Relaxed structures: Cmcm YSi(010) on Pm-3m ScPd3(110)

4 cells of YSi(010) on 3 of ScPd3(110), with [001] along [001]; the film is strained by +3.4% and −1.6% in the plane and +0.0% along its normal. The learned potential PET-MAD placed the film on the substrate, for up to three pairs of terminations. DFT then relaxed up to 6 Å on each side of the interface, with the rest of the substrate held and the rest of the film rigid, and the same atoms of each slab alone.

The interface (45 Pd, 15 Sc, 24 Si and 24 Y atoms), relaxed in r2SCAN+rVV10:
108
Lattice="3.9657 0 0 0 16.8252 0 0 0 40.96" pbc="T T F"
Pd 0.001 0.001 6.71
Pd 0.001 5.609 6.71
Pd 0.001 11.217 6.71
Sc 0.003 2.81 6.791
Sc 0.003 8.418 6.791
Sc 0.003 14.027 6.791
Pd 1.984 1.414 7.946
Pd 1.983 4.198 7.946
Pd 1.984 7.023 7.946
Pd 1.983 9.807 7.946
Pd 1.984 12.631 7.946
Pd 1.983 15.415 7.946
Sc 3.965 0.002 9.419
Pd 0 2.808 9.405
Sc 3.965 5.611 9.419
Pd 0 8.417 9.405
Sc 3.965 11.219 9.419
Pd 0 14.025 9.405
Pd 1.982 1.4 10.802
Pd 1.983 4.21 10.803
Pd 1.982 7.008 10.802
Pd 1.983 9.818 10.803
Pd 1.982 12.617 10.802
Pd 1.983 15.427 10.803
Pd 0 0 12.195
Sc 0 2.804 12.195
Pd 0 5.608 12.195
Sc 0 8.413 12.195
Pd 0 11.217 12.195
Sc 0 14.021 12.195
Pd 1.983 1.402 13.597
Pd 1.983 4.206 13.597
Pd 1.983 7.011 13.597
Pd 1.983 9.815 13.597
Pd 1.983 12.619 13.597
Pd 1.983 15.423 13.597
Sc 0 0.002 14.955
Pd 0 2.803 14.976
Sc 0 5.604 14.955
Pd 0 8.394 14.984
Sc 0 11.216 14.95
Pd 0 14.038 14.984
Pd 1.983 1.385 16.396
Pd 1.983 4.219 16.396
Pd 1.983 9.799 16.386
Pd 1.983 12.631 16.384
Pd 1.983 6.991 16.454
Pd 1.983 15.439 16.453
Sc 3.965 2.801 17.615
Sc 0 8.385 17.637
Sc 0 14.044 17.637
Pd 0 11.214 17.727
Pd 3.965 5.614 17.86
Pd 0 16.814 17.86
Pd 1.982 1.484 19.138
Pd 1.982 4.117 19.137
Pd 1.982 9.89 19.139
Pd 1.982 12.54 19.136
Pd 1.982 7.01 19.362
Pd 1.982 15.415 19.361
Y 3.965 0.473 20.748
Y 3.965 5.123 20.749
Y 3.965 9.021 20.908
Y 3.965 13.398 20.908
Si 1.982 2.798 21.318
Si 1.982 11.209 21.444
Si 1.982 7.034 21.773
Si 1.982 15.386 21.772
Si 3.965 2.797 22.943
Si 3.965 11.209 23.063
Si 3.965 6.986 23.263
Si 3.965 15.434 23.262
Y 1.982 0.757 23.854
Y 1.982 4.837 23.854
Y 1.982 9.146 23.89
Y 1.982 13.273 23.889
Y 3.965 2.797 26.152
Y 3.965 7.003 26.152
Y 3.965 11.209 26.152
Y 3.965 15.416 26.152
Si 1.982 0.694 26.834
Si 1.982 4.9 26.834
Si 1.982 9.106 26.834
Si 1.982 13.312 26.834
Si 3.964 0.694 28.424
Si 3.964 4.9 28.424
Si 3.964 9.106 28.424
Si 3.964 13.313 28.424
Y 1.982 2.797 29.106
Y 1.982 7.003 29.106
Y 1.982 11.209 29.106
Y 1.982 15.416 29.106
Y 3.962 0.693 31.4
Y 3.962 4.9 31.4
Y 3.962 9.106 31.4
Y 3.962 13.312 31.4
Si 1.977 2.799 32.112
Si 1.977 7.005 32.112
Si 1.977 11.211 32.112
Si 1.977 15.418 32.112
Si 3.958 2.801 33.669
Si 3.958 7.007 33.669
Si 3.958 11.213 33.669
Si 3.958 15.419 33.669
Y 1.974 0.699 34.276
Y 1.974 4.905 34.276
Y 1.974 9.111 34.276
Y 1.974 13.318 34.276

The strained slab of Cmcm YSi(010) alone (24 Si and 24 Y atoms), relaxed in r2SCAN+rVV10:
48
Lattice="3.9657 0 0 0 16.8252 0 0 0 26.88" pbc="T T F"
Y 3.961 0.691 6.78
Y 3.961 4.897 6.78
Y 3.961 9.103 6.78
Y 3.961 13.309 6.78
Si 1.978 2.794 7.349
Si 1.978 7 7.349
Si 1.978 11.207 7.349
Si 1.978 15.413 7.349
Si 3.961 2.793 8.985
Si 3.961 7 8.985
Si 3.961 11.206 8.985
Si 3.961 15.412 8.985
Y 1.978 0.69 9.652
Y 1.978 4.897 9.652
Y 1.978 9.103 9.652
Y 1.978 13.309 9.652
Y 3.961 2.793 11.964
Y 3.961 6.999 11.964
Y 3.961 11.206 11.964
Y 3.961 15.412 11.964
Si 1.978 0.69 12.646
Si 1.978 4.896 12.646
Si 1.978 9.102 12.646
Si 1.978 13.309 12.646
Si 3.961 0.69 14.235
Si 3.961 4.896 14.235
Si 3.961 9.102 14.235
Si 3.961 13.309 14.235
Y 1.978 2.793 14.918
Y 1.978 6.999 14.918
Y 1.978 11.205 14.918
Y 1.978 15.412 14.918
Y 3.958 0.689 17.212
Y 3.958 4.896 17.212
Y 3.958 9.102 17.212
Y 3.958 13.308 17.212
Si 1.973 2.795 17.924
Si 1.973 7.001 17.924
Si 1.973 11.207 17.924
Si 1.973 15.414 17.924
Si 3.955 2.797 19.481
Si 3.955 7.003 19.481
Si 3.955 11.209 19.481
Si 3.955 15.415 19.481
Y 1.97 0.695 20.088
Y 1.97 4.901 20.088
Y 1.97 9.107 20.088
Y 1.97 13.314 20.088

The interface (45 Pd, 15 Sc, 24 Si and 24 Y atoms), relaxed in r2SCAN+rVV10:
108
Lattice="3.9657 0 0 0 16.8252 0 0 0 40.96" pbc="T T F"
Pd 1.984 1.388 6.61
Pd 1.986 4.224 6.609
Pd 1.984 6.996 6.61
Pd 1.986 9.833 6.609
Pd 1.984 12.605 6.61
Pd 1.986 15.441 6.609
Sc 0.004 0.005 7.886
Pd 0.003 2.809 7.943
Sc 0.004 5.613 7.886
Pd 0.003 8.417 7.943
Sc 0.004 11.222 7.886
Pd 0.003 14.026 7.943
Pd 1.985 1.402 9.332
Pd 1.984 4.211 9.332
Pd 1.985 7.011 9.332
Pd 1.984 9.82 9.332
Pd 1.985 12.619 9.332
Pd 1.984 15.428 9.332
Pd 0.001 0.003 10.714
Sc 0.003 2.806 10.686
Pd 0.001 5.612 10.714
Sc 0.003 8.415 10.686
Pd 0.001 11.22 10.714
Sc 0.003 14.023 10.686
Pd 1.983 1.402 12.087
Pd 1.983 4.206 12.087
Pd 1.983 7.011 12.087
Pd 1.983 9.815 12.087
Pd 1.983 12.619 12.087
Pd 1.983 15.423 12.087
Sc 0 0 13.489
Pd 0 2.804 13.489
Sc 0 5.608 13.489
Pd 0 8.413 13.489
Sc 0 11.217 13.489
Pd 0 14.021 13.489
Pd 1.983 1.402 14.874
Pd 1.983 4.212 14.92
Pd 1.983 7.003 14.919
Pd 1.983 9.815 14.874
Pd 1.983 12.638 14.911
Pd 1.983 15.404 14.91
Sc 3.965 2.821 16.235
Sc 3.965 8.394 16.233
Pd 0 11.243 16.225
Pd 0 16.798 16.223
Pd 0 5.607 16.319
Sc 0 14.02 16.319
Pd 1.982 1.404 17.66
Pd 1.982 9.812 17.659
Pd 1.982 4.189 17.819
Pd 1.982 7.025 17.815
Pd 1.982 12.637 17.83
Pd 1.982 15.403 17.826
Sc 3.965 0.052 18.741
Sc 3.965 11.16 18.744
Sc 3.965 5.609 18.927
Pd 3.965 2.684 19.176
Pd 3.965 8.527 19.167
Pd 3.965 14.024 19.438
Y 1.982 3.552 20.954
Y 1.982 7.679 20.952
Y 1.982 12.096 21.043
Y 1.982 15.965 21.045
Si 3.965 1.37 21.525
Si 3.965 9.862 21.525
Si 3.965 5.615 21.822
Si 3.965 14.029 21.829
Si 1.982 1.408 23.164
Si 1.982 9.826 23.163
Si 1.982 5.617 23.345
Si 1.982 14.03 23.366
Y 3.965 3.474 23.965
Y 3.965 7.759 23.963
Y 3.965 11.89 24.007
Y 3.965 16.169 24.008
Y 1.982 1.41 26.266
Y 1.982 5.617 26.266
Y 1.982 9.823 26.266
Y 1.982 14.029 26.266
Si 3.965 3.513 26.948
Si 3.965 7.72 26.948
Si 3.965 11.926 26.948
Si 3.965 16.132 26.948
Si 1.982 3.513 28.537
Si 1.982 7.72 28.537
Si 1.982 11.926 28.537
Si 1.982 16.132 28.537
Y 3.965 1.41 29.219
Y 3.965 5.616 29.219
Y 3.965 9.823 29.219
Y 3.965 14.029 29.219
Y 1.979 3.513 31.513
Y 1.979 7.719 31.513
Y 1.979 11.926 31.513
Y 1.979 16.132 31.513
Si 3.96 1.412 32.225
Si 3.96 5.619 32.225
Si 3.96 9.825 32.225
Si 3.96 14.031 32.225
Si 1.976 1.414 33.783
Si 1.976 5.62 33.783
Si 1.976 9.827 33.783
Si 1.976 14.033 33.783
Y 3.957 3.518 34.39
Y 3.957 7.725 34.39
Y 3.957 11.931 34.39
Y 3.957 16.137 34.39

The interface (45 Pd, 15 Sc, 24 Si and 24 Y atoms), relaxed in r2SCAN+rVV10:
108
Lattice="3.9657 0 0 0 16.8252 0 0 0 43.2" pbc="T T F"
Pd 1.984 4.182 7.23
Pd 1.984 9.791 7.23
Pd 1.984 15.399 7.23
Pd 0.002 2.769 8.533
Sc 0.005 5.601 8.472
Pd 0.002 8.377 8.533
Sc 0.005 11.209 8.472
Pd 0.002 13.986 8.533
Sc 0.005 16.818 8.472
Pd 1.984 1.384 9.801
Pd 1.984 6.992 9.801
Pd 1.984 12.601 9.801
Pd 1.985 4.202 9.884
Pd 1.985 9.81 9.884
Pd 1.985 15.419 9.884
Pd 0.001 0.025 11.24
Sc 0.002 2.805 11.246
Pd 0.001 5.634 11.24
Sc 0.002 8.414 11.246
Pd 0.001 11.242 11.24
Sc 0.002 14.022 11.246
Pd 1.983 1.402 12.634
Pd 1.983 4.206 12.634
Pd 1.983 7.011 12.634
Pd 1.983 9.815 12.634
Pd 1.983 12.619 12.634
Pd 1.983 15.423 12.634
Sc 0 0 14.036
Pd 0 2.804 14.036
Sc 0 5.608 14.036
Pd 0 8.413 14.036
Sc 0 11.217 14.036
Pd 0 14.021 14.036
Pd 1.983 1.371 15.433
Pd 1.983 4.179 15.428
Pd 1.983 6.995 15.431
Pd 1.983 9.799 15.454
Pd 1.983 12.606 15.472
Pd 1.983 15.389 15.467
Sc 0 2.755 16.762
Pd 0 5.56 16.793
Sc 0 8.344 16.76
Pd 0 11.186 16.84
Sc 0 13.998 16.813
Pd 0 16.764 16.824
Pd 1.983 1.345 18.238
Pd 1.983 4.118 18.231
Pd 1.983 6.926 18.269
Pd 1.983 9.716 18.285
Pd 1.983 12.57 18.365
Pd 1.983 15.328 18.382
Sc 0.001 5.499 19.388
Sc 3.965 11.074 19.378
Sc 0 16.806 19.406
Pd 0.001 8.243 19.626
Pd 0.001 2.739 19.666
Pd 0 13.944 19.786
Pd 1.984 1.103 21.01
Pd 1.984 4.398 21.002
Pd 1.984 9.423 21.046
Y 0.004 7.219 22.316
Y 0.002 2.786 22.427
Y 0.004 15.298 22.384
Y 0.004 11.279 22.613
Si 1.986 0.617 23.317
Si 1.986 5.021 23.28
Si 1.986 9.199 23.387
Si 1.986 13.33 23.355
Si 0.003 0.702 24.831
Si 0.003 4.919 24.81
Si 0.003 9.143 24.869
Si 0.004 13.343 24.872
Y 1.986 2.821 25.527
Y 1.986 7.024 25.513
Y 1.986 15.425 25.532
Y 1.986 11.254 25.58
Y 0.003 0.717 27.831
Y 0.003 4.924 27.831
Y 0.003 9.13 27.831
Y 0.003 13.336 27.831
Si 1.986 2.82 28.513
Si 1.986 7.027 28.513
Si 1.986 11.233 28.513
Si 1.986 15.439 28.513
Si 0.003 2.82 30.102
Si 0.003 7.027 30.102
Si 0.003 11.233 30.102
Si 0.003 15.439 30.102
Y 1.986 0.717 30.784
Y 1.986 4.923 30.784
Y 1.986 9.13 30.784
Y 1.986 13.336 30.784
Y 0 2.82 33.078
Y 0 7.026 33.078
Y 0 11.233 33.078
Y 0 15.439 33.078
Si 1.981 0.719 33.79
Si 1.981 4.926 33.79
Si 1.981 9.132 33.79
Si 1.981 13.338 33.79
Si 3.962 0.721 35.348
Si 3.962 4.927 35.348
Si 3.962 9.134 35.348
Si 3.962 13.34 35.348
Y 1.978 2.825 35.955
Y 1.978 7.032 35.955
Y 1.978 11.238 35.955
Y 1.978 15.444 35.955
